Relaxed point defects in WF6 (Pnma)

Each is one defect in a periodic cell, named by the atoms that it adds and removes. Nearby atoms may have rearranged, and its site needn't be the most stable one. Unless it was free, the lattice is the bulk crystal's, which may come from another functional.

Re in place of one W atom (F48ReW7, charge -1, atomic moments summing to 2 μB), relaxed in r2SCAN+rVV10:
56
Lattice="0 -8.42 -4.8803 0 8.42 -4.8803 9.2094 0 -4.8803" pbc="T T T"
F 6.836 0.8 -11.847
F 6.959 -2.104 -11.661
F 9.101 -3.4 -10.95
F 4.503 -0.806 -11.025
F 9.097 -0.807 -10.926
F 9.099 5.023 -10.925
W 8.049 -2.12 -10.163
W 8.052 6.336 -10.163
F 2.28 0.791 -10.136
F 6.971 -3.408 -9.405
F 6.986 -0.807 -9.41
F 6.988 5.024 -9.409
F 6.835 -6.313 -9.235
F 6.851 2.107 -9.225
F 9.12 -2.107 -8.666
F 9.122 6.323 -8.666
F 0.066 0.784 -8.591
F 4.714 -5.012 -8.487
F 4.726 0.797 -8.498
F 4.726 3.416 -8.5
F 4.519 -2.104 -8.4
F 4.519 6.317 -8.402
F 2.294 2.117 -7.824
W 5.784 -6.313 -7.726
F 2.378 -3.408 -7.677
F 2.377 -0.807 -7.666
W 5.762 2.108 -7.729
F 2.375 5.021 -7.667
F 6.831 -5.004 -6.965
F 6.823 0.803 -6.973
F 6.821 3.413 -6.972
W 3.427 -2.107 -6.909
W 3.426 6.321 -6.91
F 6.961 -2.1 -6.779
F 4.709 -6.315 -6.231
F 4.692 2.108 -6.23
F 4.505 -3.399 -6.146
F 4.495 -0.804 -6.145
F 9.102 -0.804 -6.07
F 4.496 5.017 -6.148
F 0.05 -6.301 -6.013
F 0.082 2.107 -5.963
F 2.358 -2.101 -5.405
F 2.357 6.317 -5.404
F 2.27 -4.962 -5.248
F 2.228 0.8 -5.233
F 2.229 3.414 -5.234
Re 1.172 -6.301 -4.481
F 6.975 -0.795 -4.527
W 1.169 2.108 -4.477
F 0.056 -4.98 -3.702
F 0.109 0.804 -3.71
F 0.109 3.413 -3.712
F 4.717 0.805 -3.61
F 2.257 2.108 -2.988
F 2.377 -0.796 -2.795

Re in place of one W atom (F48ReW7, atomic moments summing to 1 μB), loosely relaxed in r2SCAN+rVV10:
56
Lattice="0 -8.42 -4.8803 0 8.42 -4.8803 9.2094 0 -4.8803" pbc="T T T"
F 6.832 0.804 -11.846
F 6.959 -2.107 -11.667
F 4.492 -0.805 -11.028
F 9.097 -3.405 -10.932
F 9.097 -0.806 -10.945
F 9.098 5.021 -10.943
W 8.038 -2.102 -10.169
W 8.039 6.318 -10.168
F 2.223 0.799 -10.097
F 6.982 -3.404 -9.406
F 6.982 -0.798 -9.412
F 6.983 5.015 -9.41
F 6.866 -6.312 -9.216
F 6.85 2.107 -9.231
F 9.12 -2.094 -8.677
F 9.121 6.313 -8.676
F 0.136 0.793 -8.603
F 4.72 -5.013 -8.499
F 4.716 0.804 -8.497
F 4.714 3.408 -8.497
F 4.517 -2.102 -8.407
F 4.517 6.316 -8.408
F 2.284 2.12 -7.843
W 5.775 -6.313 -7.726
F 2.376 -3.403 -7.672
F 2.38 -0.796 -7.675
W 5.773 2.107 -7.73
F 2.38 5.01 -7.675
F 6.829 -5.008 -6.963
F 6.83 0.803 -6.973
F 6.828 3.412 -6.973
W 3.435 -2.099 -6.916
W 3.436 6.313 -6.916
F 6.96 -2.097 -6.786
F 4.683 -6.314 -6.24
F 4.695 2.106 -6.235
F 4.491 -3.403 -6.148
F 4.495 -0.801 -6.146
F 9.099 -0.799 -6.051
F 4.496 5.014 -6.149
F 0.06 -6.304 -5.968
F 0.102 2.106 -5.975
F 2.355 -2.097 -5.417
F 2.357 6.311 -5.416
F 2.209 -4.968 -5.205
F 2.232 0.802 -5.223
F 2.233 3.411 -5.224
Re 1.174 -6.3 -4.469
F 6.984 -0.798 -4.526
W 1.171 2.107 -4.472
F 0.123 -4.981 -3.713
F 0.106 0.807 -3.712
F 0.107 3.408 -3.712
F 4.721 0.807 -3.619
F 2.24 2.107 -2.966
F 2.376 -0.803 -2.791

O in place of one F atom (F47OW8, charge -1), loosely relaxed in r2SCAN+rVV10:
56
Lattice="0 -8.42 -4.8803 0 8.42 -4.8803 9.2094 0 -4.8803" pbc="T T T"
F 6.784 0.798 -11.837
F 6.952 -2.071 -11.657
F 4.494 -0.83 -11.011
F 9.112 -0.795 -10.965
F 9.079 4.969 -11.01
F 9.093 -3.378 -10.935
W 8.054 -2.064 -10.169
W 8.068 6.24 -10.166
F 2.227 0.797 -10.136
F 6.982 -3.375 -9.429
F 6.99 -0.769 -9.407
F 6.957 4.978 -9.424
F 6.822 2.079 -9.263
F 6.831 -6.336 -9.212
F 9.116 -2.098 -8.667
F 9.136 6.217 -8.672
F 0.147 0.769 -8.574
F 4.69 -5.024 -8.514
F 4.724 0.799 -8.467
F 4.74 3.408 -8.489
F 4.516 -2.119 -8.394
F 4.525 6.292 -8.382
F 2.273 2.143 -7.919
W 5.727 -6.324 -7.728
F 2.403 -0.786 -7.684
W 5.812 2.103 -7.732
F 2.384 4.99 -7.676
F 2.36 -3.381 -7.65
F 6.779 -5.011 -6.974
F 6.865 0.804 -6.967
F 6.853 3.414 -6.974
W 3.427 -2.094 -6.9
W 3.43 6.285 -6.894
F 6.962 -2.107 -6.772
F 4.648 -6.319 -6.236
F 4.478 -3.423 -6.154
F 4.727 2.105 -6.242
F 4.533 -0.835 -6.13
F 4.503 4.995 -6.128
F 9.141 -0.873 -6.029
F 0.045 2.109 -6.047
F 0.026 -6.377 -5.95
F 2.362 -2.097 -5.395
F 2.357 6.297 -5.396
F 2.165 -5.008 -5.291
O 2.242 0.814 -5.3
F 2.199 3.476 -5.227
W 1.231 1.989 -4.581
W 1.152 -6.329 -4.501
F 7.044 -0.837 -4.528
F 0.076 0.731 -3.762
F 0.024 3.343 -3.78
F 0.084 -5.036 -3.729
F 4.696 0.78 -3.616
F 2.186 2.112 -2.952
F 2.383 -0.833 -2.77

O in place of one F atom (F47OW8, charge +1, atomic moments summing to 1.6 μB), loosely relaxed in r2SCAN+rVV10:
56
Lattice="0 -8.42 -4.8803 0 8.42 -4.8803 9.2094 0 -4.8803" pbc="T T T"
F 6.812 0.783 -11.882
F 7.003 -2.075 -11.667
F 4.496 -0.792 -11.056
F 9.122 -3.394 -10.93
F 9.154 -0.78 -10.885
F 9.093 4.991 -10.875
W 8.058 -2.097 -10.157
W 8.024 6.343 -10.174
F 2.229 0.783 -10.092
F 6.997 -3.391 -9.404
F 7.017 -0.778 -9.406
F 6.976 5.038 -9.4
F 6.85 -6.311 -9.25
F 6.885 2.121 -9.19
F 9.14 -2.103 -8.664
F 9.117 6.353 -8.685
F 0.092 0.791 -8.584
F 4.713 -5.007 -8.511
F 4.72 0.786 -8.528
F 4.696 3.385 -8.514
F 4.519 -2.119 -8.436
F 9.186 3.573 -8.433
F 4.537 6.313 -8.439
W 5.773 -6.318 -7.753
F 2.222 2.051 -7.799
F 2.376 -3.435 -7.699
F 2.385 -0.815 -7.669
W 5.739 2.091 -7.727
F 2.38 5.025 -7.697
F 6.833 -5.031 -6.974
F 6.817 0.802 -6.97
W 3.449 6.331 -6.956
W 3.455 -2.134 -6.941
F 6.767 3.399 -6.933
F 6.965 -2.12 -6.8
F 4.677 -6.33 -6.271
F 4.625 2.054 -6.253
F 4.49 -3.434 -6.157
F 4.508 -0.83 -6.172
F 4.488 5.025 -6.176
F 9.095 -0.807 -6.091
F 0.122 -6.32 -5.974
F 0.115 2.057 -5.904
F 2.348 6.337 -5.471
F 2.369 -2.101 -5.441
O 2.24 0.727 -5.269
F 2.247 -5.043 -5.194
F 2.212 3.3 -5.237
F 6.972 -0.776 -4.544
W 1.173 -6.338 -4.45
W 0.981 2.319 -4.324
F 0.117 -5.035 -3.688
F 0.19 0.796 -3.715
F 4.686 0.829 -3.671
F 2.256 2.064 -3.047
F 2.408 -0.775 -2.874

O in place of one F atom (F47OW8, charge +2, atomic moments summing to 0.9 μB), loosely relaxed in r2SCAN+rVV10:
56
Lattice="0 -8.42 -4.8803 0 8.42 -4.8803 9.2094 0 -4.8803" pbc="T T T"
F 6.84 0.651 -11.803
F 6.972 -2.104 -11.541
F 4.448 -0.852 -11.056
F 4.662 1.924 -11.057
F 8.991 -3.305 -10.954
F 9.187 5.033 -10.775
F 9.141 2.369 -10.718
W 8.038 6.376 -10.201
F 2.211 0.811 -10.098
W 7.727 -2.486 -9.946
F 6.969 5.073 -9.462
F 7.008 -0.911 -9.427
F 6.812 -6.426 -9.171
F 6.767 -3.764 -9.194
F 6.902 2.247 -9.107
F 9.131 -2.002 -8.91
F 0.042 0.887 -8.625
F 9.009 6.495 -8.64
F 4.684 -2.273 -8.454
F 4.792 0.792 -8.505
F 4.65 -5.199 -8.426
F 4.666 3.389 -8.446
F 4.503 6.239 -8.427
F 2.544 -0.936 -7.884
F 2.473 -3.544 -7.788
F 2.137 2.129 -7.807
W 5.736 -6.49 -7.668
W 5.737 2.121 -7.664
F 2.34 4.946 -7.684
W 3.528 -2.231 -7.013
F 7.147 -2.207 -6.956
F 6.873 0.852 -6.958
W 3.393 6.273 -6.961
F 6.778 -5.16 -6.92
F 6.724 3.459 -6.817
F 4.528 -0.907 -6.221
F 0.917 0.059 -6.15
F 4.635 2.017 -6.197
F 0.157 -6.269 -6.056
F 4.519 -3.506 -6.145
F 9.116 -0.774 -6.103
F 4.462 4.991 -6.149
F 2.33 -2.151 -5.603
O 1.909 0.669 -5.471
F 2.312 6.287 -5.466
F 2.283 -5.011 -5.215
F 2.211 3.251 -5.241
F 6.865 -0.773 -4.731
W 1.171 -6.288 -4.503
W 0.909 2.404 -4.306
F 0.068 -4.923 -3.861
F 0.01 0.906 -3.78
F 4.699 0.638 -3.59
F 0.064 3.7 -3.424
F 2.215 1.902 -3.142
F 2.344 -0.861 -2.889

O in place of one F atom (F47OW8, charge +3), loosely relaxed in r2SCAN+rVV10:
56
Lattice="0 -8.42 -4.8803 0 8.42 -4.8803 9.2094 0 -4.8803" pbc="T T T"
F 6.832 0.87 -11.803
F 6.797 -2.038 -11.467
F 9.097 -0.908 -10.991
F 8.905 -3.521 -10.862
F 9.207 5.046 -10.902
F 4.639 -0.472 -10.816
F 9.169 2.052 -10.796
W 8.037 -2.085 -10.072
F 2.16 0.963 -9.967
W 8.119 6.253 -10.038
F 7.08 -0.705 -9.283
F 7.024 4.957 -9.344
F 6.995 -6.35 -9.225
F 6.96 -3.321 -9.232
F 6.549 2.156 -9.177
F 4.812 -5.04 -8.69
F 4.213 3.464 -8.563
F 9.194 6.168 -8.551
F 4.483 -2.092 -8.517
F 4.558 0.836 -8.518
F 0.238 0.898 -8.452
F 4.665 6.36 -8.311
F 2.548 4.827 -7.946
W 5.822 -6.251 -7.75
F 2.412 -3.442 -7.703
F 2.385 -0.811 -7.719
O 3.041 3.519 -7.729
W 5.835 1.714 -7.576
F 6.871 -4.951 -7.01
W 3.446 -2.12 -6.972
F 6.568 3.26 -6.988
F 6.912 0.491 -6.891
F 7.092 -2.076 -6.686
W 3.798 6.608 -6.742
F 4.672 -6.18 -6.317
F 4.55 -0.785 -6.28
F 4.566 1.997 -6.315
F 4.554 -3.376 -6.207
F 8.88 2.011 -6.222
F 4.505 5.036 -6.188
F 9.184 -0.75 -5.791
F 2.462 6.259 -5.564
F 1.949 -5.07 -5.359
F 2.418 -2.105 -5.446
F 2.178 0.78 -5.32
F 2.145 3.375 -5.303
W 0.762 -6.336 -4.825
W 1.135 2.055 -4.504
F 7.069 -0.858 -4.383
F 0.001 -2.113 -3.784
F 0.135 0.73 -3.68
F 0.094 3.324 -3.654
F 0.232 -5.076 -3.643
F 4.799 0.799 -3.599
F 2.247 2.04 -3.016
F 2.499 -1.01 -2.837
